Relaxed crystal structures

Re6CN (P-6m2), relaxed in r2SCAN:
{"group": "P-6m2", "cell": {"a": 2.8, "c": 14.528}, "sites": [["C", "1e", "2/3", "1/3", 0], ["Re", "2h", "1/3", "2/3", 0.0964], ["Re", "2g", 0, 0, 0.2496], ["Re", "2h", "1/3", "2/3", 0.4012], ["N", "1f", "2/3", "1/3", 0.5]]}

Re6CN (P-6m2), relaxed in r2SCAN:
{"group": "P-6m2", "cell": {"a": 2.825, "c": 14.219}, "sites": [["C", "1a", 0, 0, 0], ["Re", "2h", "1/3", "2/3", 0.0978], ["Re", "2g", 0, 0, 0.2514], ["Re", "2h", "1/3", "2/3", 0.4008], ["N", "1b", 0, 0, 0.5]]}

TaMoN (P4/nmm), relaxed in PBEsol:
{"group": "P4/nmm", "origin": 2, "cell": {"a": 3.066, "c": 7.748}, "sites": [["Mo", "2c", 0.25, 0.25, 0.0968], ["Ta", "2c", 0.25, 0.25, 0.6642], ["N", "2c", 0.25, 0.25, 0.3752]]}

NbMoN (P4/nmm), relaxed in r2SCAN:
{"group": "P4/nmm", "origin": 2, "cell": {"a": 3.091, "c": 7.796}, "sites": [["Mo", "2c", 0.25, 0.25, 0.0962], ["Nb", "2c", 0.25, 0.25, 0.6643], ["N", "2c", 0.25, 0.25, 0.3722]]}

MoReN (P63mc), relaxed in PBEsol:
{"group": "P6_3mc", "cell": {"a": 2.84, "c": 9.858}, "sites": [["Mo", "2b", "1/3", "2/3", 0.6087], ["Re", "2b", "1/3", "2/3", 0.8925], ["N", "2b", "1/3", "2/3", 0.2533]]}

Mo2Re2CN (P-6m2), relaxed in r2SCAN:
{"group": "P-6m2", "cell": {"a": 2.855, "c": 9.963}, "sites": [["N", "1a", 0, 0, 0], ["Mo", "2h", "1/3", "2/3", 0.1411], ["Re", "2g", 0, 0, 0.3593], ["C", "1d", "1/3", "2/3", 0.5]]}

MoRe3CN (P3m1), relaxed in r2SCAN:
{"group": "P3m1", "cell": {"a": 2.85, "c": 9.887}, "sites": [["N", "1a", 0, 0, 0], ["Mo", "1b", "1/3", "2/3", 0.144], ["Re", "1a", 0, 0, 0.3653], ["C", "1b", "1/3", "2/3", 0.5036], ["Re", "1a", 0, 0, 0.6474], ["Re", "1b", "1/3", "2/3", 0.8589]]}

W2Re2CN (P-6m2), relaxed in PBEsol:
{"group": "P-6m2", "cell": {"a": 2.845, "c": 9.986}, "sites": [["N", "1a", 0, 0, 0], ["W", "2h", "1/3", "2/3", 0.1421], ["Re", "2g", 0, 0, 0.3598], ["C", "1d", "1/3", "2/3", 0.5]]}

W2Re2CN (P-6m2), relaxed in r2SCAN:
{"group": "P-6m2", "cell": {"a": 2.856, "c": 10.025}, "sites": [["N", "1a", 0, 0, 0], ["W", "2h", "1/3", "2/3", 0.1425], ["Re", "2g", 0, 0, 0.3598], ["C", "1d", "1/3", "2/3", 0.5]]}

W3Re2C2N (P-6m2), relaxed in PBEsol:
{"group": "P-6m2", "cell": {"a": 2.853, "c": 12.857}, "sites": [["N", "1a", 0, 0, 0], ["W", "2h", "1/3", "2/3", 0.1104], ["Re", "2g", 0, 0, 0.2809], ["C", "2h", "1/3", "2/3", 0.387], ["W", "1b", 0, 0, 0.5]]}

W2Re4CN (P-6m2), relaxed in PBEsol:
{"group": "P-6m2", "cell": {"a": 2.826, "c": 14.361}, "sites": [["N", "1a", 0, 0, 0], ["W", "2h", "1/3", "2/3", 0.0985], ["Re", "2g", 0, 0, 0.2542], ["Re", "2h", "1/3", "2/3", 0.4034], ["C", "1b", 0, 0, 0.5]]}

W4Re2CN (P-6m2), relaxed in r2SCAN:
{"group": "P-6m2", "cell": {"a": 2.857, "c": 14.549}, "sites": [["N", "1a", 0, 0, 0], ["W", "2h", "1/3", "2/3", 0.0981], ["Re", "2g", 0, 0, 0.2468], ["W", "2h", "1/3", "2/3", 0.4023], ["C", "1b", 0, 0, 0.5]]}

W4Re3CN2 (P-6m2), relaxed in r2SCAN:
{"group": "P-6m2", "cell": {"a": 2.854, "c": 17.269}, "sites": [["Re", "1a", 0, 0, 0], ["W", "2h", "1/3", "2/3", 0.1271], ["N", "2g", 0, 0, 0.21], ["W", "2h", "1/3", "2/3", 0.2923], ["Re", "2g", 0, 0, 0.4185], ["C", "1d", "1/3", "2/3", 0.5]]}

W4Re3CN2 (P3m1), relaxed in r2SCAN:
{"group": "P3m1", "cell": {"a": 2.854, "c": 17.268}, "sites": [["Re", "1a", 0, 0, 0], ["W", "1b", "1/3", "2/3", 0.1262], ["N", "1a", 0, 0, 0.2108], ["W", "1b", "1/3", "2/3", 0.2924], ["C", "1a", 0, 0, 0.3738], ["Re", "1b", "1/3", "2/3", 0.4545], ["Re", "1a", 0, 0, 0.5775], ["W", "1b", "1/3", "2/3", 0.7079], ["N", "1a", 0, 0, 0.7892], ["W", "1b", "1/3", "2/3", 0.8724]]}
